Relaxed structures from a DFT study of NEt3 adsorbed on bare Mo(110)

They can include metastable forms and reference structures, such as a clean host or a free molecule. Learned potentials proposed many of the starting structures, and made any amorphous part.

A slab (C6H15Mo64N), relaxed in r2SCAN+rVV10 with the first 32 atoms held:
86
Lattice="10.8912 0 0 -3.6304 10.2683 0 0 0 28" pbc="T T F"
Mo 0.908 1.284 5
Mo 3.63 1.284 5
Mo 6.353 1.284 5
Mo 9.076 1.284 5
Mo 0 3.851 5
Mo 2.723 3.851 5
Mo 5.446 3.851 5
Mo 8.168 3.851 5
Mo -0.908 6.418 5
Mo 1.815 6.418 5
Mo 4.538 6.418 5
Mo 7.261 6.418 5
Mo -1.815 8.985 5
Mo 0.908 8.985 5
Mo 3.63 8.985 5
Mo 6.353 8.985 5
Mo 0 0 7.223
Mo 2.723 0 7.223
Mo 5.446 0 7.223
Mo 8.168 0 7.223
Mo -0.908 2.567 7.223
Mo 1.815 2.567 7.223
Mo 4.538 2.567 7.223
Mo 7.261 2.567 7.223
Mo -1.815 5.134 7.223
Mo 0.908 5.134 7.223
Mo 3.63 5.134 7.223
Mo 6.353 5.134 7.223
Mo -2.723 7.701 7.223
Mo 0 7.701 7.223
Mo 2.723 7.701 7.223
Mo 5.446 7.701 7.223
Mo 3.629 1.284 9.448
Mo 5.447 3.849 9.447
Mo 8.166 3.852 9.448
Mo 7.261 6.417 9.445
Mo -1.818 8.987 9.448
Mo 0.912 1.28 9.454
Mo 6.368 1.276 9.462
Mo 9.073 1.279 9.456
Mo 2.723 3.849 9.459
Mo 0.001 3.851 9.46
Mo -0.909 6.416 9.454
Mo 1.816 6.42 9.458
Mo 4.538 6.418 9.454
Mo 0.907 8.986 9.45
Mo 3.629 8.985 9.458
Mo 6.34 8.996 9.465
Mo 2.731 0.001 11.589
Mo 5.431 0.009 11.569
Mo -0.895 2.596 11.554
Mo 1.826 2.571 11.593
Mo 4.532 2.567 11.589
Mo 7.262 2.574 11.588
Mo -1.82 5.146 11.59
Mo 0.91 5.131 11.591
Mo 3.633 5.116 11.583
Mo 6.356 5.131 11.582
Mo -2.71 7.69 11.584
Mo -0.018 7.705 11.585
Mo 2.714 7.698 11.594
Mo 5.461 7.679 11.563
Mo -3.615 10.262 11.588
Mo 4.516 10.265 11.706
H 2.689 8.41 13.738
H 6.86 9.827 13.843
H 7.85 2.435 13.918
H 5.355 8.019 13.945
H 9.928 1.232 14.077
N 4.808 10.035 14.178
C 9.833 0.212 14.454
H 6.464 0.338 14.549
H 3.323 6.953 14.57
C 3.283 8.042 14.599
C 4.686 8.61 14.597
C 7.667 2.063 14.939
C 7.449 0.567 14.963
H 6.777 2.568 15.313
H 8.524 2.382 15.535
H 2.71 8.342 15.478
H 5.097 8.502 15.609
C 10.342 0.151 15.89
H 0.422 0.647 15.916
H 7.458 0.215 16.004
H 6.858 9.4 16.247
H 9.683 0.674 16.585

A slab (C6H15Mo64N), relaxed in r2SCAN+rVV10 with the first 32 atoms held:
86
Lattice="10.8912 0 0 -3.6304 10.2683 0 0 0 28" pbc="T T F"
Mo 0.908 1.284 5
Mo 3.63 1.284 5
Mo 6.353 1.284 5
Mo 9.076 1.284 5
Mo 0 3.851 5
Mo 2.723 3.851 5
Mo 5.446 3.851 5
Mo 8.168 3.851 5
Mo -0.908 6.418 5
Mo 1.815 6.418 5
Mo 4.538 6.418 5
Mo 7.261 6.418 5
Mo -1.815 8.985 5
Mo 0.908 8.985 5
Mo 3.63 8.985 5
Mo 6.353 8.985 5
Mo 0 0 7.223
Mo 2.723 0 7.223
Mo 5.446 0 7.223
Mo 8.168 0 7.223
Mo -0.908 2.567 7.223
Mo 1.815 2.567 7.223
Mo 4.538 2.567 7.223
Mo 7.261 2.567 7.223
Mo -1.815 5.134 7.223
Mo 0.908 5.134 7.223
Mo 3.63 5.134 7.223
Mo 6.353 5.134 7.223
Mo -2.723 7.701 7.223
Mo 0 7.701 7.223
Mo 2.723 7.701 7.223
Mo 5.446 7.701 7.223
Mo 6.351 1.285 9.444
Mo 8.165 3.853 9.446
Mo -0.905 6.416 9.449
Mo 0.904 8.987 9.447
Mo 0.909 1.277 9.458
Mo 3.631 1.284 9.451
Mo 9.093 1.272 9.459
Mo 5.442 3.849 9.457
Mo -0.004 3.85 9.454
Mo 2.721 3.851 9.46
Mo 1.817 6.417 9.454
Mo 4.541 6.42 9.459
Mo 7.263 6.42 9.455
Mo -1.83 8.998 9.467
Mo 3.631 8.985 9.451
Mo 6.355 8.984 9.455
Mo 5.456 0.001 11.572
Mo 8.157 0.007 11.557
Mo -0.909 2.577 11.565
Mo 1.821 2.59 11.571
Mo 4.545 2.573 11.588
Mo 7.249 2.577 11.578
Mo 0.905 5.139 11.598
Mo 3.629 5.133 11.594
Mo 6.357 5.123 11.593
Mo 9.074 5.134 11.59
Mo 0.009 7.681 11.575
Mo 2.709 7.699 11.584
Mo 5.446 7.692 11.593
Mo 8.168 7.686 11.566
Mo -0.9 10.264 11.598
Mo 7.251 10.263 11.73
H -1.2 9.665 13.672
H 5.338 8.414 13.829
H 9.76 1.887 14.118
H 8.76 0.451 14.187
H 1.202 1.754 14.233
N 10.827 0.097 14.254
H 7.892 8.396 14.392
C 2.441 0.022 14.591
H 3.296 0.697 14.563
C 9.644 0.921 14.63
C 1.151 0.796 14.762
C 5.795 8.32 14.829
C 7.138 9.013 14.89
H 5.917 7.258 15.045
H -1.025 9.557 15.384
H 5.063 8.735 15.524
H 1.016 1.011 15.829
H 7.446 9.106 15.942
C 9.395 1.176 16.113
H 8.418 1.653 16.208
H 10.129 1.85 16.553
H 9.373 0.257 16.701

A slab (C6H15Mo64N), relaxed in r2SCAN+rVV10 with the first 32 atoms held:
86
Lattice="10.8912 0 0 -3.6304 10.2683 0 0 0 28" pbc="T T F"
Mo 0.908 1.284 5
Mo 3.63 1.284 5
Mo 6.353 1.284 5
Mo 9.076 1.284 5
Mo 0 3.851 5
Mo 2.723 3.851 5
Mo 5.446 3.851 5
Mo 8.168 3.851 5
Mo -0.908 6.418 5
Mo 1.815 6.418 5
Mo 4.538 6.418 5
Mo 7.261 6.418 5
Mo -1.815 8.985 5
Mo 0.908 8.985 5
Mo 3.63 8.985 5
Mo 6.353 8.985 5
Mo 0 0 7.223
Mo 2.723 0 7.223
Mo 5.446 0 7.223
Mo 8.168 0 7.223
Mo -0.908 2.567 7.223
Mo 1.815 2.567 7.223
Mo 4.538 2.567 7.223
Mo 7.261 2.567 7.223
Mo -1.815 5.134 7.223
Mo 0.908 5.134 7.223
Mo 3.63 5.134 7.223
Mo 6.353 5.134 7.223
Mo -2.723 7.701 7.223
Mo 0 7.701 7.223
Mo 2.723 7.701 7.223
Mo 5.446 7.701 7.223
Mo 3.632 1.283 9.445
Mo 5.444 3.852 9.447
Mo 7.261 6.418 9.446
Mo -1.812 8.984 9.447
Mo 0.906 1.283 9.452
Mo 6.369 1.27 9.465
Mo 9.075 1.283 9.457
Mo -0.002 3.848 9.458
Mo 8.169 3.848 9.453
Mo 2.723 3.854 9.455
Mo -0.905 6.419 9.455
Mo 1.815 6.417 9.46
Mo 4.54 6.417 9.453
Mo 0.907 8.987 9.452
Mo 3.633 8.988 9.46
Mo 6.336 8.995 9.464
Mo 2.712 0.001 11.577
Mo 5.443 -0.001 11.589
Mo -0.907 2.574 11.598
Mo 1.832 2.567 11.585
Mo 4.527 2.585 11.574
Mo 7.256 2.583 11.564
Mo -1.821 5.15 11.588
Mo 0.909 5.137 11.592
Mo 3.629 5.13 11.593
Mo 6.358 5.127 11.578
Mo -2.703 7.694 11.576
Mo -0.006 7.699 11.593
Mo 2.708 7.68 11.571
Mo 5.447 7.696 11.586
Mo -3.614 10.262 11.561
Mo 8.175 0.01 11.735
H 5.611 0.671 13.732
H 10.129 1.883 13.735
H 5.173 7.733 13.824
H 7.499 2.035 14.235
N 8.204 0.056 14.274
H 6.642 9.946 14.256
H 3.249 8.704 14.39
C 5.706 0.193 14.727
C 9.604 2.151 14.674
H 9.473 3.232 14.707
C 5.68 8.088 14.741
C 8.258 1.462 14.78
H 6.679 7.654 14.759
C 5.764 9.599 14.81
C 3.362 9.679 14.868
H 1.22 9.803 14.872
H 5.63 1.025 15.429
H -0.595 1.859 15.465
H 5.097 7.659 15.558
H 7.956 1.453 15.839
H 3.56 9.51 15.938
H 5.901 9.896 15.862

A slab (C6H15Mo64N), relaxed in r2SCAN+rVV10 with the first 32 atoms held:
86
Lattice="10.8912 0 0 -3.6304 10.2683 0 0 0 28" pbc="T T F"
Mo 0.908 1.284 5
Mo 3.63 1.284 5
Mo 6.353 1.284 5
Mo 9.076 1.284 5
Mo 0 3.851 5
Mo 2.723 3.851 5
Mo 5.446 3.851 5
Mo 8.168 3.851 5
Mo -0.908 6.418 5
Mo 1.815 6.418 5
Mo 4.538 6.418 5
Mo 7.261 6.418 5
Mo -1.815 8.985 5
Mo 0.908 8.985 5
Mo 3.63 8.985 5
Mo 6.353 8.985 5
Mo 0 0 7.223
Mo 2.723 0 7.223
Mo 5.446 0 7.223
Mo 8.168 0 7.223
Mo -0.908 2.567 7.223
Mo 1.815 2.567 7.223
Mo 4.538 2.567 7.223
Mo 7.261 2.567 7.223
Mo -1.815 5.134 7.223
Mo 0.908 5.134 7.223
Mo 3.63 5.134 7.223
Mo 6.353 5.134 7.223
Mo -2.723 7.701 7.223
Mo 0 7.701 7.223
Mo 2.723 7.701 7.223
Mo 5.446 7.701 7.223
Mo 0.001 3.849 9.449
Mo 3.633 8.983 9.449
Mo 0.908 1.284 9.451
Mo 3.629 1.284 9.455
Mo 6.352 1.281 9.461
Mo 9.074 1.284 9.451
Mo 2.723 3.849 9.454
Mo 5.446 3.85 9.463
Mo 8.17 3.852 9.46
Mo -0.908 6.416 9.454
Mo 1.814 6.418 9.45
Mo 4.538 6.418 9.453
Mo 7.259 6.42 9.456
Mo -1.814 8.984 9.456
Mo 0.908 8.985 9.454
Mo 6.354 8.985 9.451
Mo 2.713 0.006 11.599
Mo 5.462 0.006 11.576
Mo 8.168 0 11.594
Mo 10.872 0.013 11.575
Mo 1.811 2.579 11.585
Mo 4.541 2.573 11.595
Mo 7.259 2.567 11.598
Mo 9.983 2.566 11.593
Mo 0.913 5.122 11.585
Mo 3.63 5.134 11.594
Mo 6.347 5.128 11.589
Mo 9.079 5.115 11.578
Mo 0.024 7.687 11.597
Mo 2.74 7.698 11.584
Mo 5.434 7.701 11.589
Mo 8.155 7.712 11.601
H -2.353 7.696 13.744
H 0.099 7.899 13.781
H -1.189 10.004 13.816
H 0.184 0.018 14.751
H -1.61 5.671 14.889
C -2.345 7.725 14.885
C 0.046 7.924 14.919
H 1.446 9.595 14.928
C -1.306 9.911 14.944
H 7.556 5.853 15.14
H 1.157 1.413 15.175
H 0.057 6.88 15.225
H 2.162 8.014 15.177
H 7.631 8.237 15.17
C 1.043 0.341 15.344
N -1.212 8.514 15.299
H 3.184 0.164 15.36
C 8.526 6.292 15.375
C 1.292 8.63 15.412
H 0.827 0.173 16.401
H 8.677 6.255 16.456
H 1.247 8.774 16.493

A slab (C6H15Mo64N), relaxed in rev-vdW-DF2 with the first 32 atoms held:
86
Lattice="10.9054 0 0 -3.6351 10.2817 0 0 0 28.0364" pbc="T T F"
Mo 0.909 1.286 5.007
Mo 3.635 1.286 5.007
Mo 6.361 1.286 5.007
Mo 9.088 1.286 5.007
Mo 0 3.856 5.007
Mo 2.727 3.856 5.007
Mo 5.453 3.856 5.007
Mo 8.179 3.856 5.007
Mo -0.909 6.426 5.007
Mo 1.817 6.426 5.007
Mo 4.544 6.426 5.007
Mo 7.27 6.426 5.007
Mo -1.817 8.997 5.007
Mo 0.909 8.997 5.007
Mo 3.635 8.997 5.007
Mo 6.361 8.997 5.007
Mo 0 0 7.232
Mo 2.727 0 7.232
Mo 5.453 0 7.232
Mo 8.179 0 7.232
Mo -0.909 2.57 7.232
Mo 1.817 2.57 7.232
Mo 4.544 2.57 7.232
Mo 7.27 2.57 7.232
Mo -1.817 5.141 7.232
Mo 0.909 5.141 7.232
Mo 3.635 5.141 7.232
Mo 6.361 5.141 7.232
Mo -2.727 7.711 7.232
Mo 0 7.711 7.232
Mo 2.727 7.711 7.232
Mo 5.453 7.711 7.232
Mo 0.913 1.283 9.465
Mo 3.634 1.286 9.459
Mo 6.378 1.276 9.473
Mo 9.083 1.28 9.468
Mo 0.001 3.856 9.469
Mo 2.726 3.853 9.468
Mo 5.453 3.854 9.458
Mo 8.177 3.858 9.459
Mo -0.91 6.424 9.465
Mo 1.819 6.429 9.468
Mo 4.544 6.426 9.463
Mo 7.271 6.426 9.456
Mo -1.82 8.998 9.459
Mo 0.907 8.997 9.46
Mo 3.634 8.998 9.469
Mo 6.347 9.01 9.476
Mo 2.735 0.001 11.603
Mo 5.442 0.008 11.583
Mo -0.896 2.598 11.571
Mo 1.828 2.574 11.607
Mo 4.537 2.571 11.602
Mo 7.274 2.576 11.596
Mo 0.91 5.138 11.605
Mo 3.638 5.125 11.596
Mo 6.364 5.138 11.596
Mo -1.823 5.153 11.604
Mo -2.714 7.7 11.598
Mo -0.016 7.715 11.598
Mo 2.718 7.708 11.604
Mo 5.465 7.692 11.574
Mo -3.621 10.278 11.595
Mo 4.521 10.279 11.734
H 2.689 8.398 13.778
H 7.8 2.477 13.95
H 6.866 9.871 13.881
H 5.358 8.048 13.983
H 9.927 1.269 14.109
N 4.804 10.07 14.223
C 9.836 0.244 14.498
H 6.45 0.356 14.578
C 4.689 8.639 14.648
H 3.336 6.963 14.659
C 3.287 8.06 14.66
C 7.438 0.592 15.001
C 7.648 2.093 14.98
H 6.755 2.592 15.381
H 2.702 8.379 15.535
H 8.52 2.42 15.563
H 5.11 8.532 15.665
C 10.351 0.195 15.937
H 0.429 0.686 15.955
H 7.441 0.239 16.052
H 6.856 9.453 16.309
H 9.695 0.735 16.635

A slab (C6H15Mo64N), relaxed in vdW-DF2 with the first 32 atoms held:
86
Lattice="11.1831 0 0 -3.7277 10.5435 0 0 0 28.7504" pbc="T T F"
Mo 0.932 1.318 5.134
Mo 3.727 1.318 5.134
Mo 6.523 1.318 5.134
Mo 9.319 1.318 5.134
Mo 0 3.954 5.134
Mo 2.796 3.954 5.134
Mo 5.592 3.954 5.134
Mo 8.387 3.954 5.134
Mo -0.932 6.59 5.134
Mo 1.864 6.59 5.134
Mo 4.66 6.59 5.134
Mo 7.456 6.59 5.134
Mo -1.864 9.226 5.134
Mo 0.932 9.226 5.134
Mo 3.727 9.226 5.134
Mo 6.523 9.226 5.134
Mo 0 0 7.417
Mo 2.796 0 7.417
Mo 5.592 0 7.417
Mo 8.387 0 7.417
Mo -0.932 2.636 7.417
Mo 1.864 2.636 7.417
Mo 4.66 2.636 7.417
Mo 7.456 2.636 7.417
Mo -1.864 5.272 7.417
Mo 0.932 5.272 7.417
Mo 3.727 5.272 7.417
Mo 6.523 5.272 7.417
Mo -2.796 7.907 7.417
Mo 0 7.907 7.417
Mo 2.796 7.907 7.417
Mo 5.592 7.907 7.417
Mo 0.936 1.316 9.708
Mo 3.727 1.319 9.705
Mo 6.54 1.308 9.72
Mo 9.313 1.311 9.716
Mo 0 3.951 9.713
Mo 2.795 3.953 9.711
Mo 5.591 3.953 9.703
Mo 8.386 3.956 9.706
Mo -0.932 6.588 9.71
Mo 1.867 6.594 9.712
Mo 4.661 6.588 9.706
Mo 7.458 6.588 9.703
Mo -1.863 9.225 9.703
Mo 0.929 9.227 9.706
Mo 3.73 9.23 9.718
Mo 6.509 9.238 9.719
Mo 0.016 0.003 11.877
Mo 2.801 0 11.9
Mo 5.581 0 11.88
Mo 1.871 2.638 11.902
Mo 4.65 2.637 11.895
Mo 7.46 2.643 11.886
Mo -0.918 2.655 11.878
Mo -1.866 5.281 11.9
Mo 0.933 5.269 11.902
Mo 3.731 5.26 11.894
Mo 6.524 5.273 11.893
Mo -2.787 7.9 11.897
Mo -0.013 7.91 11.896
Mo 2.787 7.899 11.893
Mo 5.599 7.893 11.87
Mo 4.644 10.538 12.037
H 2.881 8.499 14.389
H 7.678 2.51 14.452
H 6.925 10.321 14.606
H 10.017 1.409 14.73
H 5.476 8.424 14.697
N 4.848 10.423 14.902
H 6.549 0.351 15.214
C 9.962 0.415 15.172
C 3.406 8.325 15.337
C 4.793 8.979 15.349
C 7.618 2.193 15.499
H 3.519 7.247 15.466
C 7.509 0.671 15.623
H 6.72 2.649 15.922
H 8.486 2.606 16.016
H 2.762 8.698 16.136
H 5.189 8.898 16.369
C 10.446 0.484 16.638
H 0.244 0.964 16.645
H 7.513 0.399 16.69
H 6.832 10.043 17.092
H 9.781 1.079 17.268
